Relaxed crystal structures

HfP2 (Pnma), relaxed in r2SCAN:
{"group": "Pnma", "cell": {"a": 6.475, "b": 3.506, "c": 8.672}, "sites": [["Hf", "4c", 0.2205, 0.25, 0.3366], ["P", "4c", 0.0933, 0.25, 0.6443], ["P", "4c", 0.1088, 0.25, 0.0393]]}

Hf2NbN3 (P-3m1), relaxed in r2SCAN:
{"group": "P-3m1", "cell": {"a": 3.183, "c": 7.745}, "sites": [["Nb", "1a", 0, 0, 0], ["Hf", "2d", "2/3", "1/3", 0.3267], ["N", "2d", "1/3", "2/3", 0.1693], ["N", "1b", 0, 0, 0.5]]}

Hf2NbN3 (P-6m2), relaxed in r2SCAN:
{"group": "P-6m2", "cell": {"a": 3.095, "c": 8.247}, "sites": [["Nb", "1a", 0, 0, 0], ["N", "2h", "1/3", "2/3", 0.1631], ["Hf", "2i", "2/3", "1/3", 0.3284], ["N", "1b", 0, 0, 0.5]]}

Hf2NbN3 (P63/mmc), relaxed in r2SCAN:
{"group": "P6_3/mmc", "cell": {"a": 3.114, "c": 16.115}, "sites": [["Nb", "2b", 0, 0, 0.25], ["N", "4f", "2/3", "1/3", 0.1666], ["Hf", "4f", "1/3", "2/3", 0.0801], ["N", "2a", 0, 0, 0]]}

Hf3NbN5 (Cm), relaxed in r2SCAN:
{"group": "Cm", "cell": {"a": 9.976, "b": 4.391, "c": 7.096, "beta": 135.06}, "sites": [["Nb", "2a", 0.2, 0, 0.8], ["Hf", "2a", 0.375, 0, 0.5766], ["Hf", "2a", 0.77, 0, 0.1585], ["Hf", "2a", 0.5879, 0, 0.3845], ["N", "2a", 0.4722, 0, -0.0283], ["N", "2a", 0.2962, 0, 0.1908], ["N", "2a", 0.0865, 0, 0.3984], ["N", "2a", 0.6693, 0, 0.7688], ["N", "2a", 0.8751, 0, 0.5573]]}

HfVAs (I4/mmm), relaxed in r2SCAN:
{"group": "I4/mmm", "cell": {"a": 3.737, "c": 13.934}, "sites": [["Hf", "4e", 0, 0, 0.3278], ["V", "4c", 0, 0.5, 0], ["As", "4e", 0, 0, 0.1291]]}

HfVP (I4/mmm), relaxed in r2SCAN:
{"group": "I4/mmm", "cell": {"a": 3.618, "c": 13.746}, "sites": [["Hf", "4e", 0, 0, 0.3251], ["V", "4c", 0, 0.5, 0], ["P", "4e", 0, 0, 0.1263]]}

Hf2V2AsP (Cmmm), relaxed in r2SCAN:
{"group": "Cmmm", "cell": {"a": 5.197, "b": 13.866, "c": 5.196}, "sites": [["Hf", "4i", 0, 0.3243, 0], ["Hf", "4j", 0, 0.1729, 0.5], ["V", "8o", 0.2442, 0, 0.2426], ["P", "4i", 0, 0.128, 0], ["As", "4j", 0, 0.3731, 0.5]]}
